Relaxed structures: F-43m ZnS(111)A on P63/mmc GaSe(0001)

4 cells of ZnS(111)A on 4 of GaSe(0001), with [1-10] along [11-20]; the film is strained by −1.1% and −1.1% in the plane and +0.8% along its normal. The learned potential PET-MAD placed the film on the substrate, for up to three pairs of terminations. DFT then relaxed up to 6 Å on each side of the interface, with the rest of the substrate held and the rest of the film rigid, and the same atoms of each slab alone.

The interface (24 Ga, 32 S, 24 Se and 32 Zn atoms), relaxed in r2SCAN+rVV10:
112
Lattice="7.515 0 0 -3.7575 6.5082 0 0 0 60.48" pbc="T T F"
Se -0.001 2.173 6.793
Se 3.756 2.173 6.793
Se -1.88 5.427 6.793
Se 1.878 5.427 6.793
Ga 1.877 1.087 7.957
Ga 5.634 1.087 7.957
Ga -0.002 4.341 7.957
Ga 3.755 4.341 7.957
Ga 1.88 1.084 10.397
Ga 5.637 1.084 10.397
Ga 0.001 4.339 10.397
Ga 3.759 4.339 10.397
Se 0 2.169 11.559
Se 3.758 2.169 11.559
Se -1.879 5.423 11.559
Se 1.879 5.423 11.559
Se 1.879 1.085 14.818
Se 5.636 1.085 14.818
Se 0 4.339 14.818
Se 3.757 4.339 14.818
Ga 0 2.169 15.978
Ga 3.758 2.169 15.978
Ga -1.879 5.423 15.978
Ga 1.879 5.423 15.978
Ga 0 2.169 18.411
Ga 3.758 2.169 18.411
Ga -1.879 5.423 18.411
Ga 1.879 5.423 18.411
Se 1.879 1.085 19.57
Se 5.636 1.085 19.57
Se 0 4.339 19.57
Se 3.757 4.339 19.57
Se 0 2.169 22.83
Se 3.758 2.169 22.83
Se -1.879 5.423 22.83
Se 1.879 5.423 22.83
Ga 1.881 1.085 23.989
Ga 5.635 1.085 23.988
Ga 0 4.339 23.982
Ga 3.758 4.337 23.989
Ga 1.914 1.103 26.421
Ga 5.603 1.1 26.418
Ga 0.003 4.335 26.413
Ga 3.76 4.295 26.42
Se 0 2.162 27.549
Se -1.879 5.423 27.548
Se 1.886 5.422 27.55
Se 3.76 2.166 27.629
Zn -0.006 2.032 30.512
Zn -1.997 5.481 30.51
Zn 1.983 5.479 30.512
S 2.03 1.168 30.718
S 5.475 1.165 30.719
S 3.751 4.151 30.717
S -0.007 4.331 30.777
Zn 1.888 1.082 33.044
Zn 5.622 1.08 33.045
Zn 3.755 4.314 33.043
Zn -0.003 4.328 33.147
S 1.882 3.24 33.889
S 5.626 3.239 33.889
S -0.003 6.505 33.889
S 3.755 6.497 33.863
Zn 1.877 3.243 36.205
Zn 5.634 3.243 36.205
Zn -0.002 6.497 36.205
Zn 3.756 6.497 36.205
S -0.002 2.158 37.005
S 3.755 2.158 37.005
S -1.881 5.412 37.005
S 1.877 5.412 37.005
Zn -0.002 2.158 39.329
Zn 3.756 2.158 39.329
Zn -1.881 5.412 39.329
Zn 1.877 5.412 39.329
S 1.877 1.073 40.13
S 5.634 1.073 40.13
S -0.002 4.327 40.13
S 3.755 4.327 40.13
Zn 1.877 1.073 42.453
Zn 5.634 1.073 42.453
Zn -0.002 4.327 42.453
Zn 3.756 4.327 42.453
S 1.877 3.243 43.254
S 5.634 3.243 43.254
S -0.002 6.497 43.254
S 3.755 6.497 43.254
Zn 1.877 3.243 45.577
Zn 5.634 3.243 45.577
Zn -0.002 6.497 45.577
Zn 3.756 6.497 45.577
S -0.002 2.158 46.378
S 3.755 2.158 46.378
S -1.881 5.412 46.378
S 1.877 5.412 46.378
Zn -0.089 2.211 48.693
Zn 3.843 2.21 48.692
Zn -1.88 5.312 48.692
Zn 1.877 5.414 48.734
S 1.877 1.075 49.138
S 5.635 1.07 49.602
S 0.003 4.332 49.603
S 3.751 4.331 49.6
Zn 1.88 1.075 51.31
Zn 5.635 1.199 52.004
Zn -0.107 4.27 52.007
Zn 3.862 4.268 52.004
S 0.089 0.043 52.631
S 3.665 0.045 52.632
S 1.876 3.136 52.63
S 5.634 3.245 52.946
Zn 1.874 1.075 53.691

The strained slab of F-43m ZnS(111)A alone (32 S and 32 Zn atoms), relaxed in r2SCAN+rVV10:
64
Lattice="7.515 0 0 -3.7575 6.5082 0 0 0 38.4" pbc="T T F"
Zn -0.006 2.026 7.662
Zn -2.002 5.483 7.66
Zn 1.991 5.484 7.665
S 2.03 1.166 7.768
S 5.472 1.169 7.767
S 3.754 4.149 7.765
S -0.006 4.331 7.817
Zn 1.89 1.081 10.088
Zn 5.622 1.081 10.088
Zn 3.756 4.311 10.086
Zn -0.002 4.328 10.192
S 1.883 3.239 10.94
S 5.628 3.239 10.94
S -0.002 6.504 10.94
S 3.755 6.496 10.917
Zn 1.878 3.24 13.254
Zn 5.635 3.24 13.254
Zn -0.001 6.494 13.254
Zn 3.757 6.494 13.254
S -0.001 2.155 14.054
S 3.757 2.155 14.054
S -1.88 5.409 14.054
S 1.878 5.409 14.054
Zn -0.001 2.155 16.378
Zn 3.757 2.155 16.378
Zn -1.88 5.409 16.378
Zn 1.878 5.409 16.378
S 1.878 1.07 17.178
S 5.635 1.07 17.178
S -0.001 4.324 17.178
S 3.757 4.324 17.178
Zn 1.878 1.07 19.502
Zn 5.635 1.07 19.502
Zn -0.001 4.324 19.502
Zn 3.757 4.324 19.502
S 1.878 3.24 20.302
S 5.635 3.24 20.302
S -0.001 6.494 20.302
S 3.757 6.494 20.302
Zn 1.878 3.24 22.626
Zn 5.635 3.24 22.626
Zn -0.001 6.494 22.626
Zn 3.757 6.494 22.626
S -0.001 2.155 23.427
S 3.757 2.155 23.427
S -1.88 5.409 23.427
S 1.878 5.409 23.427
Zn -0.088 2.208 25.742
Zn 3.844 2.207 25.741
Zn -1.879 5.309 25.741
Zn 1.878 5.411 25.783
S 1.879 1.072 26.187
S 3.752 4.328 26.649
S 5.636 1.067 26.651
S 0.004 4.329 26.652
Zn 1.881 1.072 28.358
Zn 5.636 1.196 29.052
Zn -0.106 4.267 29.055
Zn 3.863 4.265 29.052
S 0.09 0.04 29.68
S 3.667 0.042 29.681
S 1.878 3.134 29.678
S 5.635 3.242 29.994
Zn 1.875 1.072 30.74

The interface (24 Ga, 32 S, 24 Se and 32 Zn atoms), relaxed in r2SCAN+rVV10:
112
Lattice="7.515 0 0 -3.7575 6.5082 0 0 0 61.44" pbc="T T F"
Se -0.001 2.173 6.837
Se 3.756 2.173 6.837
Se -1.88 5.427 6.837
Se 1.878 5.427 6.837
Ga 1.877 1.087 8
Ga 5.634 1.087 8
Ga -0.002 4.341 8
Ga 3.755 4.341 8
Ga 1.88 1.084 10.441
Ga 5.637 1.084 10.441
Ga 0.001 4.339 10.441
Ga 3.759 4.339 10.441
Se 0 2.169 11.602
Se 3.758 2.169 11.602
Se -1.879 5.423 11.602
Se 1.879 5.423 11.602
Se 1.879 1.085 14.862
Se 5.636 1.085 14.862
Se 0 4.339 14.862
Se 3.757 4.339 14.862
Ga 0 2.169 16.021
Ga 3.758 2.169 16.021
Ga -1.879 5.423 16.021
Ga 1.879 5.423 16.021
Ga 0 2.169 18.455
Ga 3.758 2.169 18.455
Ga -1.879 5.423 18.455
Ga 1.879 5.423 18.455
Se 1.879 1.085 19.614
Se 5.636 1.085 19.614
Se 0 4.339 19.614
Se 3.757 4.339 19.614
Se 0 2.169 22.874
Se 3.758 2.169 22.874
Se -1.879 5.423 22.874
Se 1.879 5.423 22.874
Ga 1.879 1.084 24.005
Ga 5.636 1.082 24.039
Ga 0.002 4.34 24.039
Ga 3.756 4.34 24.039
Ga 1.88 1.082 26.406
Ga 5.638 1.083 26.48
Ga 0.001 4.337 26.481
Ga 3.759 4.338 26.48
Se 0.032 2.15 27.603
Se 3.729 2.15 27.601
Se -1.878 5.456 27.606
Se 1.88 5.422 27.655
S 5.632 3.231 30.239
Zn -0.213 2.266 31.65
Zn 3.963 2.266 31.651
Zn -1.882 5.158 31.652
S 1.875 1.06 32.132
Zn 1.875 5.398 32.516
S 5.632 1.069 32.79
S -0.011 4.309 32.792
S 3.761 4.309 32.792
Zn 1.875 1.058 34.607
Zn 5.632 1.043 35.092
Zn 0.009 4.319 35.093
Zn 3.741 4.319 35.093
S 0.065 0.013 35.755
S 3.685 0.012 35.755
S 1.875 3.148 35.755
S 5.632 3.227 35.817
Zn 1.876 3.227 38.094
Zn 5.633 3.227 38.094
Zn -0.003 6.481 38.094
Zn 3.754 6.481 38.094
S -0.003 2.142 38.895
S 3.754 2.142 38.895
S -1.882 5.396 38.895
S 1.875 5.396 38.895
Zn -0.003 2.142 41.218
Zn 3.754 2.142 41.218
Zn -1.882 5.396 41.218
Zn 1.876 5.396 41.218
S 1.875 1.057 42.019
S 5.633 1.057 42.019
S -0.003 4.311 42.019
S 3.754 4.311 42.019
Zn 1.876 1.057 44.343
Zn 5.633 1.057 44.343
Zn -0.003 4.311 44.343
Zn 3.754 4.311 44.343
S 1.875 3.227 45.143
S 5.633 3.227 45.143
S -0.003 6.481 45.143
S 3.754 6.481 45.143
Zn 1.876 3.227 47.467
Zn 5.633 3.227 47.467
Zn -0.003 6.481 47.467
Zn 3.754 6.481 47.467
S -0.003 2.142 48.267
S 3.754 2.142 48.267
S -1.882 5.396 48.267
S 1.875 5.396 48.267
Zn 3.752 2.143 50.584
Zn -0.006 2.162 50.592
Zn -1.865 5.387 50.591
Zn 1.858 5.389 50.592
S 1.859 1.05 51.396
S 5.646 1.05 51.397
S -0.002 4.312 51.374
S 3.753 4.33 51.396
Zn 2.245 1.274 53.659
Zn 5.262 1.275 53.661
Zn 3.755 3.888 53.66
Zn -0.002 4.316 53.714
S -1.844 3.251 54.613
S 1.84 3.251 54.61
S -0.003 6.441 54.614

The strained slab of F-43m ZnS(111)A alone (32 S and 32 Zn atoms), relaxed in r2SCAN+rVV10:
64
Lattice="7.515 0 0 -3.7575 6.5082 0 0 0 38.4" pbc="T T F"
S 5.63 3.23 6.978
Zn -0.231 2.274 8.429
Zn 3.978 2.273 8.43
Zn -1.884 5.138 8.431
S 1.873 1.059 8.915
Zn 1.873 5.398 9.338
S 5.631 1.071 9.58
S -0.016 4.306 9.58
S 3.763 4.306 9.579
Zn 1.874 1.056 11.386
Zn 5.632 1.043 11.885
Zn 0.007 4.316 11.885
Zn 3.741 4.316 11.884
S 0.065 0.011 12.542
S 3.684 0.011 12.543
S 1.874 3.145 12.542
S 5.632 3.225 12.608
Zn 1.876 3.222 14.882
Zn 5.633 3.222 14.882
Zn -0.003 6.476 14.882
Zn 3.754 6.476 14.882
S -0.003 2.137 15.683
S 3.754 2.137 15.683
S -1.882 5.391 15.683
S 1.875 5.391 15.683
Zn -0.003 2.137 18.006
Zn 3.754 2.137 18.006
Zn -1.882 5.391 18.006
Zn 1.876 5.391 18.006
S 1.875 1.052 18.807
S 5.633 1.052 18.807
S -0.003 4.306 18.807
S 3.754 4.306 18.807
Zn 1.876 1.052 21.131
Zn 5.633 1.052 21.131
Zn -0.003 4.306 21.131
Zn 3.754 4.306 21.131
S 1.875 3.222 21.931
S 5.633 3.222 21.931
S -0.003 6.476 21.931
S 3.754 6.476 21.931
Zn 1.876 3.222 24.255
Zn 5.633 3.222 24.255
Zn -0.003 6.476 24.255
Zn 3.754 6.476 24.255
S -0.003 2.137 25.055
S 3.754 2.137 25.055
S -1.882 5.391 25.055
S 1.875 5.391 25.055
Zn 3.752 2.139 27.372
Zn -0.006 2.158 27.379
Zn -1.865 5.382 27.379
Zn 1.858 5.384 27.379
S 1.859 1.045 28.184
S 5.646 1.046 28.184
S -0.002 4.308 28.162
S 3.753 4.325 28.184
Zn 2.245 1.269 30.447
Zn 5.262 1.27 30.449
Zn 3.755 3.883 30.448
Zn -0.002 4.311 30.502
S -1.844 3.246 31.4
S 1.84 3.246 31.398
S -0.003 6.437 31.402
